Relaxed structures from a DFT study of the aqueous cleavage of the Ga-O bond of Ga(OH)F(H2O)-OGa(OH)2(H2O) (a cluster model of Ga2O3) by HCl; 3 further explicit waters, its parts already together

They can include metastable forms and fragments. Learned potentials proposed many of the starting structures.

The reactants' complex (1 Cl, 1 F, 2 Ga, 14 H and 9 O atoms, singlet), relaxed in B3LYP-D4 in a continuum of water:
27
pbc="F F F"
O -2.492 -2.389 0.527
Ga -1.55 -1.155 -0.445
O -0.11 -2.008 -1.27
O -2.529 -0.043 -1.571
O -0.73 0.121 0.717
Ga 0.035 1.792 0.232
O 1.204 1.71 -1.217
O -1.559 2.249 -0.967
F -0.374 3.258 1.24
Cl 3.35 -1.018 1.205
O 1.974 -0.675 -1.473
O 0.52 -1.317 2.562
O 1.652 1.541 1.487
H -3.327 -2.026 0.86
H -0.346 -2.512 -2.064
H -2.475 -0.304 -2.503
H 1.087 -1.264 -1.421
H 0.782 2.013 -2.035
H -2.231 2.781 -0.511
H -2.024 1.4 -1.297
H 1.431 -1.388 2.194
H 2.482 -0.85 -0.628
H 1.671 0.328 -1.415
H 0.159 -2.217 2.518
H -0.25 -0.358 1.456
H 2.213 0.724 1.387
H 1.436 1.605 2.432

The products' complex (1 Cl, 1 F, 2 Ga, 14 H and 9 O atoms, singlet), relaxed in B3LYP-D4 in a continuum of water:
27
pbc="F F F"
O 1.927 -0.442 2.165
Ga 1.396 -1.372 0.675
O 1.647 -0.102 -0.73
O 2.052 -3.008 0.216
O -0.498 -1.695 0.826
Ga -1.513 -0.343 -2.369
O -1.781 1.067 -1.196
O 0.268 -0.567 -2.835
F -1.814 -1.904 -1.423
Cl -2.892 -0.302 -4.089
O 0.56 2.193 -0.284
O 0.36 1.728 2.429
O -1.833 0.38 1.456
H 1.988 -1.004 2.952
H 1.298 0.836 -0.509
H 3.011 -2.99 0.079
H -1.904 0.702 0.522
H -2.498 1.657 -1.476
H 0.987 0.954 2.452
H 0.543 0.01 -3.564
H -1.166 0.967 1.882
H 0.466 2.209 0.696
H -0.95 -1.933 -0.027
H 1.166 -0.335 -1.607
H 0.539 2.263 3.215
H -0.324 1.908 -0.623
H -1.034 -0.877 1.167

An intermediate (1 Cl, 1 F, 2 Ga, 14 H and 9 O atoms, singlet), relaxed in B3LYP-D4 in a continuum of water:
27
pbc="F F F"
O 0.318 -3.097 -0.331
Ga 0.448 -1.333 -0.766
O 0.852 -0.746 -2.462
O 1.817 -0.471 0.274
O -1.178 -0.543 -0.186
Ga -1.674 -0.085 1.574
O -0.929 -1.226 2.8
O 1.253 2.057 0.261
F -0.908 1.553 1.873
Cl -3.861 0.138 1.653
O 1.733 -1.352 2.702
O 0.445 1.91 -2.378
O -2.132 1.216 -1.869
H 1.088 -3.605 -0.626
H 0.306 -1.17 -3.141
H 0.741 -1.321 2.816
H 1.672 0.54 0.297
H -1.338 -2.105 2.791
H 0.438 2.017 0.804
H 0.949 2.144 -0.674
H 0.82 2.407 -3.12
H 2.091 -0.739 3.363
H 1.849 -0.792 1.24
H -1.282 1.647 -2.131
H 0.673 0.951 -2.529
H -1.564 0.112 -0.854
H -2.627 1.892 -1.381

A reactant or product on its own (1 Cl, 1 F, 1 Ga, 3 H and 2 O atoms, singlet), relaxed in B3LYP-D4 in a continuum of water:
8
pbc="F F F"
O 0.86 -0.804 -0.8
Ga -0.436 0.459 0.018
O 0.481 1.244 1.372
F -0.631 1.554 -1.405
Cl -2.283 -0.64 0.433
H 0.595 -1.23 -1.636
H 1.214 -1.507 -0.225
H 0.2 0.923 2.243
